Relaxed point defects in Hf3Ir (I-42m)

Each is one defect in a periodic cell, named by the atoms that it adds and removes. Nearby atoms may have rearranged, and its site needn't be the most stable one. Unless it was free, the lattice is the bulk crystal's, which may come from another functional.

One interstitial Cl atom (ClHf48Ir16), relaxed in r2SCAN with the lattice free:
65
Lattice="0.1308 0.0001 -11.3371 -0.0655 10.5308 5.6686 10.8385 0.0001 5.5466" pbc="T T T"
Hf 1.227 0.963 -10.048
Hf 2.241 2.08 -7.107
Hf 4.157 4.357 -6.738
Ir 5.487 2.167 -5.705
Ir 2.165 5.334 -5.545
Hf 1.124 0.942 -4.367
Hf 8.701 2.139 -4.381
Hf 6.561 4.277 -4.358
Hf 3.176 3.035 -4.222
Hf 2.293 8.388 -4.2
Hf 4.376 6.228 -4.094
Hf 9.358 5.248 -3.06
Ir 10.917 3.006 -2.997
Hf 5.478 1.539 -2.907
Hf 5.478 8.905 -2.907
Ir 3.256 10.523 -2.851
Ir 0.039 3.006 -2.818
Hf 1.598 5.248 -2.754
Hf 6.581 6.228 -1.721
Hf 7.781 3.035 -1.592
Hf 8.663 8.389 -1.614
Hf 4.396 4.277 -1.456
Hf 9.833 0.942 -1.448
Hf 2.256 2.139 -1.433
Hf 3.227 7.398 -1.371
Hf 1.116 9.547 -1.333
Ir 8.792 5.334 -0.27
Ir 5.469 2.167 -0.11
Hf 10.897 3.662 -0.134
Hf 10.897 6.945 -0.134
Ir 5.455 8.231 -0.079
Hf 7.008 10.508 -0.118
Ir 2.257 5.256 0.038
Hf 3.865 10.488 -0.02
Hf 6.8 4.357 0.924
Hf 7.688 7.44 1.234
Hf 9.763 9.597 1.201
Hf 8.716 2.08 1.293
Hf 3.167 3.102 1.366
Hf 4.363 6.24 1.497
Hf 2.214 8.358 1.453
Hf 9.337 5.255 2.638
Ir 10.867 7.511 2.718
Ir 7.649 10.506 2.709
Hf 5.413 1.478 2.761
Cl 5.413 4.199 2.761
Hf 5.413 8.916 2.761
Ir 3.177 10.506 2.813
Hf 1.488 5.255 2.885
Hf 6.463 6.24 4.026
Hf 8.612 8.358 4.07
Hf 9.729 0.963 4.234
Hf 7.659 3.102 4.157
Hf 3.137 7.44 4.288
Hf 1.063 9.597 4.322
Hf 10.832 3.66 5.535
Ir 8.569 5.256 5.485
Hf 10.832 6.823 5.535
Hf 6.96 10.488 5.543
Ir 5.37 8.231 5.602
Hf 3.818 10.508 5.641
Hf 7.599 7.398 6.893
Hf 9.71 9.547 6.856
Ir 10.798 7.511 8.351
Ir 7.57 10.523 8.374
